Relaxed structures from a DFT study of the Σ35 (513)[11-2] symmetric tilt grain boundary in CsCl-type RuAl

They can include metastable forms and reference structures, such as a clean host or a free molecule. Learned potentials proposed many of the starting structures, and made any amorphous part.

One form of the boundary (48 Al and 48 Ru atoms), relaxed in r2SCAN:
96
Lattice="7.3069 0 0 -1.2178 7.2047 0 0 0 24.9343" pbc="T T T"
Al 5.559 0.766 0.152
Ru 5.549 5.696 0.417
Al -0.559 3.423 0.639
Ru 0.682 1.165 0.938
Al 0.678 6.117 1.146
Ru 1.89 3.797 1.329
Al 3.121 1.588 1.701
Ru 3.123 6.541 1.907
Al 4.307 4.27 2.185
Ru 5.557 2.004 2.432
Al 5.52 6.924 2.709
Ru -0.583 4.666 2.903
Al 0.666 2.403 3.195
Al 1.849 5.019 3.411
Ru 1.906 0.133 3.464
Ru 3.091 2.887 3.99
Al 4.326 0.686 4.173
Al 5.522 3.25 4.654
Ru 4.165 5.541 4.658
Ru 6.736 0.954 5.016
Al -0.552 5.926 5.088
Ru 0.806 3.775 5.437
Al 1.973 1.357 5.618
Ru 1.991 6.031 5.68
Ru 5.473 4.711 6.831
Al 6.663 2.484 6.888
Ru 4.166 2.075 6.97
Al 4.229 7.029 6.992
Al 2.974 4.292 7.449
Ru 1.705 6.754 7.837
Al 1.752 1.815 8.225
Ru 0.555 4.081 8.306
Al -0.707 6.238 8.612
Ru 6.608 1.261 8.896
Al 5.397 3.544 9.116
Ru 4.16 5.831 9.238
Al 4.186 0.93 9.581
Ru 2.994 3.185 9.814
Al 1.757 5.423 10.125
Ru 1.741 0.476 10.345
Al 0.553 2.775 10.601
Ru -0.685 5.01 10.856
Al 6.605 0.031 11.136
Ru 5.414 2.334 11.36
Al 4.197 4.642 11.56
Ru 2.959 6.868 11.859
Al 2.967 1.918 12.094
Ru 1.771 4.184 12.372
Al 0.53 6.438 12.619
Ru 0.54 1.509 12.884
Al 6.648 3.781 13.106
Ru 5.407 6.04 13.405
Al 5.411 1.087 13.613
Ru 4.199 3.407 13.796
Al 2.968 5.616 14.168
Ru 2.966 0.664 14.374
Al 1.782 2.935 14.652
Ru 0.533 5.2 14.899
Al 0.569 0.28 15.177
Ru 6.672 2.538 15.37
Al 5.424 4.802 15.663
Al 4.24 2.185 15.878
Ru 4.183 7.071 15.931
Ru 2.998 4.318 16.457
Al 1.763 6.518 16.641
Ru 1.924 1.664 17.125
Al 0.567 3.955 17.121
Ru -0.647 6.25 17.483
Al 6.641 1.279 17.555
Ru 5.283 3.43 17.904
Ru 4.098 1.174 18.147
Al 4.116 5.847 18.085
Ru 0.616 2.494 19.298
Al -0.574 4.721 19.355
Ru 1.923 5.13 19.437
Al 1.86 0.176 19.46
Al 3.115 2.913 19.916
Ru 4.384 0.451 20.304
Al 4.337 5.39 20.692
Ru 5.534 3.123 20.773
Al 6.796 0.967 21.079
Ru -0.519 5.944 21.364
Al 0.692 3.66 21.583
Ru 1.929 1.373 21.705
Al 1.903 6.275 22.048
Ru 3.095 4.02 22.281
Al 4.332 1.782 22.592
Ru 4.348 6.729 22.812
Al 5.536 4.43 23.068
Ru 6.775 2.195 23.323
Al -0.516 7.173 23.603
Ru 0.675 4.871 23.827
Al 1.892 2.563 24.027
Ru 3.13 0.336 24.326
Al 3.122 5.286 24.561
Ru 4.319 3.021 24.839

One form of the boundary (48 Al and 48 Ru atoms), relaxed in r2SCAN:
96
Lattice="7.3069 0 0 -1.2178 7.2047 0 0 0 24.9753" pbc="T T T"
Ru 0.068 4.978 0.138
Al 1.264 2.699 0.365
Ru 2.501 0.411 0.575
Al 2.497 5.396 0.928
Ru 3.703 3.135 1.126
Al 4.91 0.897 1.411
Ru 4.959 5.827 1.62
Al 6.12 3.508 1.886
Ru 0.015 1.269 2.126
Al 0.072 6.219 2.418
Al 2.414 1.618 2.707
Ru 1.275 3.929 2.675
Ru 2.515 6.715 3.227
Al 3.726 4.529 3.326
Ru 4.775 2.116 3.857
Al 4.952 7.013 3.875
Ru 6.134 4.687 4.166
Al 0.073 2.475 4.385
Ru 1.352 0.339 4.704
Al 1.313 5.222 4.768
Ru 2.738 2.839 4.891
Ru 6.15 1.011 6.088
Ru 3.538 5.442 6.118
Al 6.097 6.03 6.121
Al 3.628 0.501 6.227
Al 4.976 3.297 6.226
Ru 2.305 2.627 7.156
Al 1.183 5.14 7.436
Ru 1.272 0.392 7.573
Al -0.173 2.476 7.911
Ru 6 4.719 8.105
Al 4.78 6.995 8.32
Ru 4.712 2.032 8.475
Al 3.547 4.318 8.772
Ru 2.374 6.602 8.996
Al 2.383 1.61 9.525
Ru 1.139 3.88 9.574
Al -0.045 6.177 9.843
Ru -0.082 1.201 10.096
Al 5.989 3.433 10.346
Ru 4.799 5.731 10.558
Al 4.801 0.822 10.806
Ru 3.587 3.085 11.124
Al 2.375 5.332 11.308
Ru 2.38 0.356 11.652
Al 1.147 2.644 11.862
Ru -0.055 4.905 12.093
Al 6.017 7.155 12.334
Ru 6.021 2.227 12.626
Al 4.825 4.506 12.853
Ru 3.588 6.794 13.063
Al 3.592 1.808 13.416
Ru 2.386 4.07 13.614
Al 1.179 6.308 13.898
Ru 1.13 1.378 14.108
Al -0.031 3.696 14.373
Ru 6.074 5.936 14.614
Al 6.017 0.986 14.906
Ru 4.814 3.276 15.162
Al 3.675 5.587 15.194
Ru 3.574 0.49 15.715
Al 2.363 2.676 15.813
Ru 1.314 5.088 16.344
Al 1.137 0.192 16.362
Ru -0.045 2.517 16.654
Al 6.016 4.73 16.872
Ru 4.737 6.866 17.192
Al 4.776 1.983 17.255
Ru 3.351 4.365 17.379
Al -0.008 1.174 18.609
Ru 2.551 1.763 18.606
Ru -0.061 6.193 18.576
Al 1.113 3.908 18.714
Al 2.461 6.704 18.714
Ru 3.784 4.578 19.643
Al 4.907 2.064 19.924
Ru 4.817 6.813 20.06
Al 6.262 4.729 20.399
Ru 0.089 2.486 20.593
Al 1.309 0.21 20.808
Ru 1.377 5.172 20.962
Al 2.542 2.887 21.26
Ru 3.715 0.603 21.483
Al 3.706 5.595 22.013
Ru 4.95 3.325 22.062
Al 6.134 1.028 22.33
Ru 6.171 6.003 22.584
Al 0.1 3.771 22.834
Ru 1.29 1.473 23.045
Al 1.288 6.382 23.294
Ru 2.502 4.12 23.612
Al 3.714 1.873 23.796
Ru 3.709 6.848 24.14
Al 4.942 4.561 24.349
Ru 6.144 2.3 24.581
Al 0.072 0.05 24.821

One form of the boundary (48 Al and 48 Ru atoms), relaxed in r2SCAN:
96
Lattice="7.3069 0 0 -1.2178 7.2047 0 0 0 24.8687" pbc="T T T"
Al 5.697 3.782 0.079
Ru 6.915 1.558 0.382
Al -0.368 6.524 0.607
Ru 0.81 4.225 0.934
Al 2.061 1.967 1.105
Ru 2.057 6.891 1.364
Al 3.25 4.655 1.672
Ru 4.481 2.392 1.946
Al 5.692 0.1 2.09
Ru 5.706 5.031 2.313
Al -0.41 2.779 2.692
Ru 0.819 0.619 2.898
Al 0.834 5.544 3.126
Ru 2.053 3.225 3.455
Al 3.242 0.808 3.553
Ru 3.286 5.898 4.077
Al 4.642 3.674 4.161
Al 5.802 6.249 4.344
Ru 5.608 1.231 4.462
Ru 2.921 2.357 5.504
Al 1.609 4.774 5.59
Ru 0.502 7.109 5.639
Al 0.37 2.107 5.901
Ru 6.409 4.43 6.03
Ru 5.19 1.855 6.744
Al 5.23 6.759 6.692
Al 4.025 4.146 7.063
Ru 2.795 6.334 7.191
Al 2.779 1.25 7.716
Ru 1.599 3.553 7.715
Al 0.367 5.856 7.961
Ru 0.358 0.957 8.27
Al 6.48 3.228 8.485
Ru 5.268 5.451 8.785
Al 5.23 0.506 9.037
Ru 4.049 2.789 9.285
Al 2.812 5.043 9.478
Ru 2.803 0.06 9.843
Al 1.608 2.375 10.043
Ru 0.389 4.637 10.248
Al -0.849 6.889 10.552
Ru 6.475 1.954 10.77
Al 5.265 4.209 11.066
Ru 4.023 6.466 11.284
Al 4.058 1.553 11.552
Ru 2.827 3.797 11.804
Al 1.595 6.034 12.086
Ru 1.608 1.137 12.294
Al 0.392 3.423 12.513
Ru -0.826 5.647 12.816
Al 6.457 0.681 13.042
Ru 5.279 2.98 13.368
Al 4.028 5.238 13.54
Ru 4.032 0.314 13.798
Al 2.839 2.55 14.106
Ru 1.608 4.813 14.38
Al 0.397 7.104 14.524
Ru 0.383 2.174 14.747
Al 6.499 4.426 15.127
Ru 5.27 6.586 15.332
Al 5.255 1.661 15.56
Ru 4.036 3.98 15.889
Al 2.847 6.397 15.987
Ru 2.803 1.307 16.512
Al 1.447 3.531 16.595
Al 0.287 0.956 16.778
Ru 0.481 5.974 16.896
Ru 3.168 4.848 17.939
Al 4.48 2.43 18.024
Ru 5.587 0.096 18.073
Al 5.719 5.098 18.335
Ru -0.32 2.775 18.464
Al 0.859 0.445 19.126
Ru 0.899 5.35 19.178
Al 2.064 3.059 19.498
Ru 3.294 0.871 19.625
Ru 4.49 3.652 20.149
Al 3.31 5.955 20.151
Al 5.722 1.348 20.396
Ru 5.731 6.248 20.704
Al -0.391 3.977 20.92
Ru 0.821 1.754 21.22
Al 0.86 6.698 21.471
Ru 2.04 4.415 21.719
Al 3.277 2.161 21.912
Ru 3.286 7.145 22.278
Al 4.481 4.829 22.478
Ru 5.7 2.568 22.683
Al 6.938 0.315 22.987
Ru -0.386 5.251 23.204
Al 0.824 2.995 23.5
Ru 2.066 0.739 23.719
Al 2.031 5.651 23.986
Ru 3.262 3.408 24.239
Al 4.494 1.171 24.521
Ru 4.481 6.067 24.728

One form of the boundary (92 Al and 92 Ru atoms), relaxed in r2SCAN:
184
Lattice="7.3069 0 0 -2.4356 14.4094 0 0 0 23.9173" pbc="T T T"
Ru 3.512 6.903 0.217
Ru 2.301 14.141 0.247
Al 4.764 4.708 0.507
Al 3.488 11.872 0.536
Ru 5.97 2.443 0.745
Ru 4.7 9.578 0.708
Al 7.168 0.138 0.995
Al 5.942 7.332 1.008
Ru -1.367 12.248 1.219
Ru -0.124 5.088 1.264
Al -0.16 9.957 1.42
Al 1.104 2.845 1.507
Ru 2.304 0.566 1.751
Ru 1.074 7.741 1.773
Al 2.314 5.521 2.037
Al 1.064 12.706 1.965
Ru 3.535 3.271 2.256
Ru 2.234 10.427 2.306
Al 4.737 0.997 2.469
Al 3.517 8.156 2.499
Ru 3.461 13.083 2.748
Ru 4.731 5.918 2.802
Al 4.69 10.752 2.881
Al 5.936 3.675 3.084
Ru -0.152 1.398 3.274
Ru -1.343 8.6 3.308
Al -1.386 13.53 3.397
Al -0.137 6.322 3.53
Ru -0.179 11.258 3.688
Ru 1.095 4.063 3.775
Al 2.351 1.881 3.959
Al 1.09 9.003 4.071
Ru 1.027 13.926 4.313
Ru 2.343 6.802 4.386
Al 3.515 4.452 4.579
Al 2.126 11.583 4.691
Ru 4.713 2.127 4.82
Ru 3.518 9.37 4.85
Al 3.454 14.267 4.882
Ru 4.653 11.932 5.022
Al 4.765 7.151 5.086
Ru 5.931 4.963 5.399
Al -0.152 2.758 5.502
Ru 1.17 0.487 5.588
Al -1.193 9.89 5.55
Al 1.075 5.334 5.849
Ru -0.119 7.635 5.832
Ru -0.24 12.483 5.907
Ru 2.202 2.897 6.668
Al 3.539 0.608 6.823
Al 2.436 7.864 6.925
Al 4.829 13.283 6.899
Al 4.733 3.358 6.966
Ru 3.619 5.605 6.957
Al 3.623 10.559 6.982
Ru 2.418 12.806 6.974
Ru 6.063 1.079 7.053
Ru 1.117 10.069 7.156
Ru 0.118 7.071 8.095
Ru 1.418 0.188 8.22
Al 1.497 4.897 8.209
Al 0.186 12.24 8.212
Al -1.068 9.467 8.419
Al 0.26 2.452 8.491
Ru 6.243 4.683 8.511
Ru 5.011 11.773 8.701
Al 4.971 6.878 8.849
Ru 3.721 9.118 9.015
Ru 4.985 1.922 9.138
Al 3.779 14.008 9.128
Al 3.832 4.269 9.413
Al 2.521 11.415 9.382
Ru 2.578 6.545 9.605
Ru 1.35 13.754 9.69
Al 1.308 8.73 9.775
Al 2.581 1.549 9.978
Ru 0.122 10.931 10.198
Ru 1.371 3.781 10.28
Al 0.153 6.044 10.469
Al -1.09 13.249 10.493
Ru -1.089 8.282 10.622
Ru 0.137 1.151 10.698
Al 6.198 3.409 10.878
Al 4.968 10.503 10.923
Ru 5.024 5.667 11.149
Ru 3.787 12.782 11.236
Al 3.797 7.905 11.423
Al 5.022 0.693 11.482
Ru 2.537 10.129 11.65
Ru 3.786 2.987 11.657
Al 1.344 12.414 11.933
Al 2.623 5.277 11.955
Ru 2.57 0.269 12.206
Ru 1.359 7.506 12.176
Al 1.384 2.537 12.495
Al 0.108 9.701 12.466
Ru 0.171 4.832 12.666
Ru -1.098 11.967 12.704
Al -1.071 7.078 12.966
Al -2.296 14.271 12.954
Ru 6.238 2.161 13.178
Ru 4.995 9.322 13.222
Al 5.032 4.453 13.379
Al 3.767 11.565 13.465
Ru 3.798 6.668 13.732
Ru 2.567 13.844 13.709
Al 3.808 1.704 13.923
Al 2.557 8.889 13.995
Ru 1.336 11.138 14.215
Ru 2.637 3.983 14.264
Al 0.134 13.413 14.428
Al 1.354 6.254 14.458
Ru 1.41 1.326 14.706
Al 0.181 3.657 14.839
Ru 0.14 8.491 14.761
Al -1.064 10.734 15.043
Ru 5.024 13.011 15.232
Ru 6.214 5.809 15.266
Al 6.257 0.879 15.355
Al 5.008 8.087 15.488
Ru 5.051 3.152 15.647
Ru 3.777 10.347 15.733
Al 2.52 12.529 15.918
Al 3.781 5.406 16.029
Ru 3.844 0.484 16.272
Ru 2.528 7.607 16.345
Al 1.357 9.958 16.537
Al 2.745 2.826 16.65
Al 1.417 0.142 16.84
Ru 1.353 5.039 16.808
Ru 0.159 12.283 16.779
Ru 0.218 2.478 16.981
Al 0.107 7.258 17.045
Ru -1.059 9.446 17.358
Al 6.064 4.519 17.509
Al 5.023 11.651 17.461
Ru 3.702 13.922 17.547
Ru 4.991 6.774 17.79
Al 3.796 9.075 17.808
Ru 5.111 1.927 17.866
Ru 2.669 11.513 18.626
Al 1.332 13.801 18.782
Al 0.043 1.126 18.858
Ru 2.453 1.603 18.933
Al 1.248 3.85 18.94
Al 2.435 6.545 18.883
Ru 1.253 8.804 18.916
Al 0.138 11.051 18.924
Ru -1.191 13.331 19.012
Ru 3.754 4.34 19.115
Ru 4.753 7.338 20.053
Al 4.686 2.169 20.17
Al 3.375 9.512 20.167
Ru 3.453 14.222 20.178
Al 5.939 4.942 20.377
Al 4.611 11.958 20.449
Ru -1.372 9.726 20.469
Ru -0.14 2.637 20.66
Al -0.1 7.531 20.808
Ru 1.15 5.292 20.974
Al 1.092 0.401 21.087
Ru -0.114 12.487 21.097
Al 2.35 2.995 21.341
Al 1.039 10.141 21.372
Ru 3.521 0.655 21.648
Ru 2.293 7.865 21.563
Al 3.563 5.68 21.733
Al 2.29 12.86 21.937
Ru 4.75 3.479 22.156
Ru 3.501 10.629 22.239
Al 4.718 8.365 22.428
Al 5.961 1.16 22.451
Ru 5.961 6.128 22.581
Ru 4.734 13.258 22.657
Al -1.327 11.001 22.837
Al -0.097 3.907 22.882
Ru -0.153 8.742 23.107
Ru 1.085 1.628 23.194
Al 1.074 6.505 23.382
Al -0.15 13.716 23.44
Ru 2.335 4.28 23.608
Ru 1.085 11.422 23.616
Al 3.527 1.995 23.891
Al 2.248 9.133 23.914

The cleaved cell (48 Al and 48 Ru atoms, net moment 5.5 μB), relaxed in r2SCAN:
96
Lattice="7.3069 0 0 -1.2178 7.2047 0 0 0 37.9343" pbc="T T F"
Al 6.487 2.644 7.009
Ru 5.264 4.898 7.314
Al 4.08 7.199 7.356
Ru 4.159 2.205 7.597
Al 2.829 4.385 7.844
Ru 1.764 6.69 8.078
Al 1.76 1.757 8.386
Ru 0.491 4.018 8.528
Al -0.579 6.278 8.904
Ru 6.663 1.255 9.057
Al 5.415 3.482 9.445
Ru 4.24 5.802 9.52
Al 4.189 0.895 9.841
Ru 2.965 3.175 10.121
Al 1.765 5.44 10.343
Ru 1.773 0.503 10.624
Al 0.54 2.75 10.84
Ru -0.672 5.007 11.117
Al 6.645 0.051 11.37
Ru 5.414 2.31 11.637
Al 4.207 4.62 11.84
Ru 2.99 6.854 12.107
Al 2.974 1.914 12.381
Ru 1.768 4.189 12.617
Al 0.548 6.443 12.874
Ru 0.547 1.502 13.137
Al 6.658 3.772 13.369
Ru 5.423 6.031 13.655
Al 5.425 1.074 13.887
Ru 4.212 3.397 14.067
Al 2.979 5.604 14.427
Ru 2.979 0.652 14.64
Al 1.79 2.928 14.902
Ru 0.543 5.192 15.159
Al 0.577 0.274 15.431
Ru 6.685 2.531 15.636
Al 5.432 4.794 15.92
Al 4.249 2.173 16.147
Ru 4.193 7.06 16.191
Ru 3.004 4.307 16.72
Al 1.773 6.513 16.904
Ru 1.923 1.66 17.398
Al 0.573 3.952 17.382
Ru -0.639 6.243 17.738
Al 6.647 1.268 17.823
Ru 5.291 3.42 18.171
Al 4.125 5.837 18.344
Ru 4.107 1.162 18.413
Ru 0.625 2.501 19.561
Al -0.569 4.725 19.616
Al 1.859 0.176 19.718
Ru 1.93 5.132 19.699
Al 3.126 2.915 20.171
Ru 4.388 0.451 20.574
Ru 5.542 3.122 21.032
Al 4.346 5.39 20.955
Al 6.804 0.969 21.343
Ru -0.512 5.944 21.626
Al 0.699 3.663 21.849
Ru 1.939 1.377 21.965
Al 1.907 6.273 22.317
Ru 3.103 4.019 22.543
Al 4.339 1.783 22.857
Ru 4.357 6.729 23.073
Al 5.543 4.432 23.335
Ru 6.784 2.199 23.586
Al -0.506 7.172 23.855
Ru 0.685 4.866 24.095
Al 1.904 2.572 24.299
Ru 3.139 0.336 24.593
Al 3.133 5.286 24.825
Ru 4.325 3.022 25.104
Al 5.567 0.774 25.346
Ru 5.56 5.702 25.619
Al -0.555 3.424 25.847
Ru 0.686 1.165 26.116
Al 0.691 6.113 26.334
Ru 1.895 3.818 26.551
Al 3.12 1.598 26.89
Ru 3.138 6.55 27.096
Al 4.324 4.271 27.373
Ru 5.536 2.015 27.633
Al 5.537 6.95 27.906
Ru -0.552 4.672 28.112
Al 0.667 2.378 28.333
Ru 1.914 0.119 28.602
Al 1.885 5.086 28.664
Ru 3.074 2.896 29.247
Al 4.318 0.625 29.375
Ru 4.2 5.537 29.692
Al 5.561 3.288 29.86
Ru 6.776 1.025 30.156
Al -0.638 5.932 30.308
Ru 0.81 3.704 30.52
Al 1.88 1.248 30.797
Ru 1.884 6.049 30.926
